Relaxed crystal structures

Hg2ReO5 (P-1), relaxed in r2SCAN+rVV10:
{"group": "P-1", "cell": {"a": 7.762, "b": 8.936, "c": 8.973, "alpha": 113.8, "beta": 90.5, "gamma": 101.75}, "sites": [["Hg", "1a", 0, 0, 0], ["Hg", "1e", 0.5, 0.5, 0], ["Hg", "2i", 0.1239, 0.0669, 0.3891], ["Hg", "2i", 0.1485, 0.6868, 0.0304], ["Hg", "2i", 0.1986, 0.3024, 0.6745], ["Re", "2i", 0.2215, 0.5007, 0.3579], ["Re", "2i", 0.4085, 0.9626, 0.7668], ["O", "2i", 0.0257, 0.8777, 0.1469], ["O", "2i", 0.113, 0.6175, 0.2905], ["O", "2i", 0.1225, 0.2897, 0.2482], ["O", "2i", 0.207, 0.5526, 0.5639], ["O", "2i", 0.2434, 0.4754, 0.9282], ["O", "2i", 0.247, 0.9118, 0.6106], ["O", "2i", 0.3113, 0.9271, 0.9273], ["O", "2i", 0.4399, 0.5373, 0.3193], ["O", "2i", 0.4378, 0.1573, 0.3049], ["O", "2i", 0.4898, 0.8259, 0.1696]]}

LiSr2ReO6 (I4/m), relaxed in r2SCAN+rVV10:
{"group": "I4/m", "cell": {"a": 5.499, "c": 7.932}, "sites": [["Li", "2a", 0, 0, 0], ["Sr", "4d", 0, 0.5, 0.25], ["Re", "2b", 0, 0, 0.5], ["O", "4e", 0, 0, 0.2634], ["O", "8h", 0.2248, 0.3005, 0]]}
